Relaxed surfaces of NiPS3 (C2/m)

Miller indices refer to the conventional cell with roughly a = 5.8 Å, b = 10.1 Å, c = 6.9 Å, beta = 106.2°. A slab's termination, or an adsorbate's site, needn't be the most stable one. Unless it was free, the lattice is the bulk crystal's, which may come from another functional.

A (001) slab (8 Ni, 8 P and 24 S atoms), relaxed in r2SCAN+rVV10:
40
Lattice="5.8066 0 0 0 10.0532 0 0 0 23.3754" pbc="T T F"
S 2.971 0 6.974
S 5.801 1.718 6.978
S 2.897 3.309 6.978
S 0.067 5.027 6.974
S 2.897 6.745 6.978
S 5.801 8.335 6.978
P 0.987 0 7.43
P 3.891 5.027 7.43
Ni 3.892 1.674 8.503
Ni 0.988 3.353 8.503
Ni 0.988 6.701 8.503
Ni 3.892 8.379 8.503
P 0.994 0 9.592
P 3.897 5.027 9.592
S 4.81 0 10.035
S 1.986 1.722 10.031
S 4.889 3.305 10.031
S 1.907 5.027 10.035
S 4.889 6.749 10.031
S 1.986 8.331 10.031
S 1.036 0 13.341
S 3.861 1.722 13.345
S 0.957 3.305 13.345
S 3.939 5.027 13.341
S 0.957 6.749 13.345
S 3.861 8.331 13.345
P 4.853 0 13.784
P 1.949 5.027 13.784
Ni 1.955 1.674 14.873
Ni 4.858 3.353 14.873
Ni 4.858 6.701 14.873
Ni 1.955 8.379 14.873
P 4.859 0 15.946
P 1.956 5.027 15.946
S 2.876 0 16.402
S 0.046 1.718 16.397
S 2.949 3.309 16.397
S 5.779 5.027 16.402
S 2.949 6.745 16.397
S 0.046 8.335 16.397

A (001) slab (12 Ni, 12 P and 36 S atoms), relaxed in r2SCAN+rVV10 with the first 20 atoms held:
60
Lattice="5.8066 0 0 0 10.0532 0 0 0 29.7116" pbc="T T F"
S 1.039 0 13.326
S 3.868 1.72 13.332
S 0.964 3.307 13.332
S 3.942 5.027 13.326
S 0.964 6.747 13.332
S 3.868 8.333 13.332
P 4.858 0 13.774
P 1.955 5.027 13.774
Ni 1.962 1.674 14.856
Ni 4.865 3.353 14.856
Ni 4.865 6.701 14.856
Ni 1.962 8.379 14.856
P 4.872 0 15.937
P 1.969 5.027 15.937
S 2.885 0 16.385
S 0.056 1.72 16.38
S 2.959 3.307 16.38
S 5.788 5.027 16.385
S 2.959 6.747 16.38
S 0.056 8.333 16.38
S 2.971 0 6.974
S 5.801 1.718 6.978
S 2.897 3.309 6.978
S 0.067 5.027 6.974
S 2.897 6.745 6.978
S 5.801 8.335 6.978
P 0.987 0 7.43
P 3.891 5.027 7.43
Ni 3.892 1.674 8.503
Ni 0.988 3.353 8.503
Ni 0.988 6.701 8.503
Ni 3.892 8.379 8.503
P 0.994 0 9.592
P 3.897 5.027 9.592
S 4.81 0 10.035
S 1.986 1.722 10.031
S 4.889 3.305 10.031
S 1.907 5.027 10.035
S 4.889 6.749 10.031
S 1.986 8.331 10.031
S 4.92 0 19.677
S 1.938 1.722 19.681
S 4.842 3.305 19.681
S 2.017 5.027 19.677
S 4.842 6.749 19.681
S 1.938 8.331 19.681
P 2.93 0 20.12
P 0.027 5.027 20.12
Ni 0.032 1.674 21.209
Ni 2.936 3.353 21.209
Ni 2.936 6.701 21.209
Ni 0.032 8.379 21.209
P 2.937 0 22.282
P 0.033 5.027 22.282
S 0.953 0 22.738
S 3.93 1.718 22.734
S 1.027 3.309 22.734
S 3.857 5.027 22.738
S 1.027 6.745 22.734
S 3.93 8.335 22.734
